Relaxed structures: KTaO3/Ca0.5Pb0.5SnO3 on Sr0.5Pb0.5SnO3(001)

Each layer is strained to the substrate's lattice, and an alloy is one ordered cell. In a superlattice, the layers' middles were held while the interfaces relaxed.

Bulk KTaO3, strained in its (001) plane, started from a⁻a⁻c⁻ tilts (KTaO3), relaxed in r2SCAN:
{"group": "P4/mmm", "cell": {"a": 4.06, "c": 3.966}, "sites": [["K", "1b", 0, 0, 0.5], ["O", "1d", 0.5, 0.5, 0.5], ["O", "2f", 0, 0.5, 0], ["Ta", "1c", 0.5, 0.5, 0]]}

Bulk Ca0.5Pb0.5SnO3, strained in its (001) plane, started from a⁻a⁻c⁺ tilts (Ca0.5Pb0.5SnO3), relaxed in r2SCAN:
{"group": "P2_1/m", "cell": {"a": 5.741, "b": 7.957, "c": 5.741, "beta": 90.0}, "sites": [["Ca", "2e", 0.4896, 0.25, 0.0401], ["O", "2e", 0.0972, 0.75, 0.0032], ["O", "2e", 0.4247, 0.75, 0.5399], ["O", "4f", 0.2217, 0.0452, 0.277], ["O", "4f", 0.2922, 0.0493, 0.7904], ["Pb", "2e", 0.0135, 0.25, 0.5214], ["Sn", "2a", 0, 0, 0], ["Sn", "2d", 0.5, 0, 0.5]]}

Bulk Ca0.5Pb0.5SnO3, strained in its (001) plane, started from a⁻a⁻c⁻ tilts (Ca0.5Pb0.5SnO3), relaxed in r2SCAN:
{"group": "Pmma", "cell": {"a": 7.956, "b": 5.741, "c": 5.741}, "sites": [["Ca", "2f", 0.25, 0.5, 0.5151], ["O", "2e", 0.25, 0, 0.4221], ["O", "2f", 0.25, 0.5, 0.1017], ["O", "8l", 0.0527, 0.2574, 0.7429], ["Pb", "2e", 0.25, 0, 0.9772], ["Sn", "2b", 0, 0.5, 0], ["Sn", "2c", 0, 0, 0.5]]}

A superlattice of the two layers (5 Ca, 13 K, 72 O, 6 Pb, 11 Sn and 13 Ta atoms), relaxed in r2SCAN:
120
Lattice="5.741 0 0 0 5.741 0 0 0 47.6643" pbc="T T T"
Sn 0.011 5.727 0.007
O 4.23 1.409 0.281
O 4.301 4.265 0.261
Ca 2.868 5.556 1.942
Pb 5.647 2.838 1.95
O 2.574 3.031 1.974
O 0.483 5.693 2.008
O 4.049 1.196 3.568
O 4.47 4.136 3.648
Sn 5.716 0.01 3.985
Sn 2.869 2.872 3.983
O 1.255 1.604 4.309
O 1.675 4.545 4.346
Ca 2.803 0.227 5.963
O 3.298 2.632 5.968
Pb 0.073 2.994 5.962
O 5.178 5.732 5.971
O 1.273 1.591 7.598
O 1.678 4.538 7.565
Sn 0 0 7.957
Sn 2.87 2.87 7.957
O 4.063 1.203 8.35
O 4.468 4.15 8.317
O 0.558 0.018 9.947
Pb 5.663 2.748 9.947
O 2.438 3.099 9.947
Ca 2.93 5.511 9.947
O 4.063 1.203 11.543
O 4.468 4.15 11.576
Sn 0 0 11.936
Sn 2.87 2.87 11.936
O 1.273 1.591 12.296
O 1.678 4.538 12.329
Ca 2.811 0.23 13.925
O 3.303 2.642 13.925
Pb 0.078 2.993 13.925
O 5.183 5.723 13.925
O 1.679 4.544 15.528
O 1.261 1.602 15.566
Sn 5.73 0.004 15.905
Sn 2.881 2.869 15.908
O 4.044 1.187 16.289
O 4.461 4.157 16.265
Pb 5.714 2.78 17.941
O 2.465 3.091 17.889
Ca 2.914 5.505 17.863
O 0.527 5.737 17.886
O 4.074 1.207 19.525
O 4.411 4.155 19.659
Sn 5.732 0.001 19.873
Sn 2.852 2.823 19.884
O 1.201 1.618 20.106
O 1.473 4.347 20.177
Pb 0.153 3.055 21.8
K 2.864 0.054 21.894
O 2.994 2.815 21.949
O 5.562 5.687 21.953
O 1.398 1.42 23.848
O 1.422 4.266 23.816
Ta 5.723 0.135 23.89
Ta 2.908 2.981 23.893
O 4.302 1.43 23.976
O 4.273 4.3 23.965
K 2.855 0.063 25.882
O 2.821 2.847 25.871
K 0.01 2.942 25.882
O 0.032 5.705 25.869
Ta 5.738 0.129 27.844
O 4.319 1.418 27.83
Ta 2.863 3 27.846
O 4.283 4.289 27.834
O 1.413 1.42 27.857
O 1.448 4.29 27.861
K 2.87 0.034 29.831
O 2.875 2.852 29.821
K 5.738 2.905 29.832
O 5.731 5.725 29.821
Ta 0 0 31.799
O 1.435 1.435 31.797
O 4.306 1.435 31.8
Ta 2.87 2.87 31.799
O 1.435 4.306 31.797
O 4.306 4.306 31.8
O 0.002 0 33.782
K 2.87 0 33.782
K 0 2.871 33.782
O 2.869 2.87 33.782
Ta 0 0 35.765
O 1.435 1.435 35.766
O 4.306 1.435 35.764
Ta 2.87 2.87 35.765
O 1.435 4.306 35.766
O 4.306 4.306 35.764
K 2.871 0 37.748
O 5.739 0 37.748
K 0 2.87 37.748
O 2.872 2.871 37.748
O 1.418 1.421 39.725
O 4.281 1.448 39.737
Ta 2.987 2.863 39.727
O 1.413 4.316 39.725
O 4.287 4.289 39.735
Ta 0.12 5.733 39.739
O 0.011 0.012 41.713
K 0.042 2.837 41.711
O 2.841 2.886 41.711
K 2.905 5.706 41.711
O 4.3 1.461 43.648
O 1.467 1.46 43.722
Ta 2.892 2.754 43.677
O 1.432 4.324 43.729
O 4.325 4.318 43.659
Ta 0.004 5.62 43.711
O 5.644 0.032 45.644
K 5.74 2.833 45.664
O 2.997 2.87 45.689
K 2.882 5.707 45.659
O 1.513 4.299 47.544
O 1.474 1.465 47.6
Ta 2.808 2.848 47.643
